Relaxed point defects in Ag2GaBO4 (I-4)

Each is one defect in a periodic cell, named by the atoms that it adds and removes. Nearby atoms may have rearranged, and its site needn't be the most stable one. Unless it was free, the lattice is the bulk crystal's, which may come from another functional.

One O vacancy (Ag30B15Ga15O59), relaxed in r2SCAN:
119
Lattice="9.7885 4.8943 0 4.8943 -9.7885 0 -22.0242 7.3414 -11.2602" pbc="T T T"
Ga -14.683 0.02 -11.257
Ag -17.115 2.458 -11.253
Ag -12.214 2.463 -11.181
Ga -14.7 4.841 -11.245
Ga -9.784 4.889 -11.243
Ag -12.247 7.355 -11.217
Ga -14.685 9.802 -11.233
O -15.283 -1.441 -10.323
O -18.867 6.264 -10.349
O -14.057 1.374 -10.177
O -9.157 1.397 -10.202
O -15.322 3.473 -10.16
O -10.368 3.519 -10.151
O -9.101 6.246 -10.193
O -14.087 6.261 -10.235
O -10.364 8.338 -10.241
O -15.3 8.397 -10.204
B -4.872 2.38 -9.5
Ag -7.373 -0.072 -9.364
Ag -7.355 4.821 -9.353
Ag -17.135 4.909 -9.4
Ag -12.239 4.884 -9.382
B -14.694 7.318 -9.381
B -9.745 7.309 -9.379
Ag -12.268 -0.04 -9.326
B -14.664 2.419 -9.331
B -9.756 2.429 -9.326
O -5.966 1.684 -8.783
O -3.87 3.018 -8.604
O -10.857 -3.082 -8.539
O -8.724 -1.871 -8.548
O -10.839 1.801 -8.522
O -8.691 3.009 -8.454
O -13.601 3.075 -8.534
O -10.794 6.677 -8.533
O -8.708 7.96 -8.533
O -5.898 6.678 -8.444
Ag -9.784 -4.886 -7.507
Ga -7.315 -2.483 -7.524
Ag -9.772 -0.027 -7.483
Ag -4.872 0.045 -7.532
Ga -12.244 2.396 -7.48
Ga -2.5 2.425 -7.524
Ga -7.093 2.51 -7.507
Ag -9.733 4.851 -7.503
Ga -7.301 7.403 -7.502
Ag -5.351 4.64 -7.371
O -3.182 5.861 -6.554
O -7.927 -3.89 -6.5
O -6.708 -1.072 -6.497
O -7.902 1.054 -6.547
O -1.858 3.813 -6.497
O -1.8 -1.029 -6.43
O -3.091 1.066 -6.422
O -11.581 3.77 -6.413
O -7.969 6.076 -6.354
Ag -9.67 2.432 -5.785
Ag -5.148 2.51 -5.767
Ag 0.095 -2.384 -5.652
B -7.343 -0.002 -5.679
Ag -0.005 2.431 -5.673
B -2.512 4.862 -5.684
Ag -4.956 -2.346 -5.612
B -2.443 0.023 -5.601
B 2.478 -0.019 -5.627
B -2.579 -4.427 -5.281
O 1.357 4.276 -4.869
O -1.454 5.522 -4.858
O -1.298 -4.201 -4.832
O -3.487 -0.618 -4.755
O 1.426 -0.602 -4.758
O -6.296 0.595 -4.796
O -1.381 0.647 -4.765
O 3.537 0.643 -4.821
O -3.55 4.223 -4.819
O -3.418 -5.321 -4.646
Ag -7.348 2.463 -3.87
Ag 2.452 -2.476 -3.778
Ag -2.449 2.469 -3.757
Ag 2.442 2.485 -3.769
Ga -0.039 4.911 -3.833
Ga 0.028 -4.925 -3.711
Ga -4.895 0.022 -3.745
Ga 0.019 0.022 -3.74
Ga 4.832 0.037 -3.681
Ag -2.459 -2.337 -3.552
O 5.515 -3.472 -2.822
O -0.668 -6.277 -2.676
O 0.636 -3.527 -2.69
O -0.578 -1.391 -2.712
O 4.249 -1.383 -2.698
O -4.283 1.424 -2.724
O 0.649 1.415 -2.71
O 5.515 1.437 -2.699
O -0.603 3.527 -2.742
O 4.259 3.541 -2.691
Ag 2.446 -4.962 -1.885
Ag 7.29 -4.878 -1.919
B 0.018 -2.459 -1.86
B 4.893 -2.474 -1.914
B 9.764 -2.457 -1.856
B 0.009 2.474 -1.889
B 4.882 2.489 -1.853
Ag -2.459 0.049 -1.828
Ag 2.419 0.003 -1.812
Ag 7.333 -0.015 -1.799
O 3.829 -7.94 -1.067
O 3.838 -3.139 -1.112
O 5.948 -1.886 -1.055
O 5.947 -6.693 -1.036
O 8.715 -3.113 -1.036
O 1.061 -1.854 -1.017
O 10.814 -1.839 -0.996
O 8.716 1.83 -1.043
O 3.841 1.854 -1.035
O 5.952 3.107 -1.019
Ag 14.651 -4.894 -0.001
Ga 2.473 -2.506 -0.03
Ag 4.955 0.026 -0.048
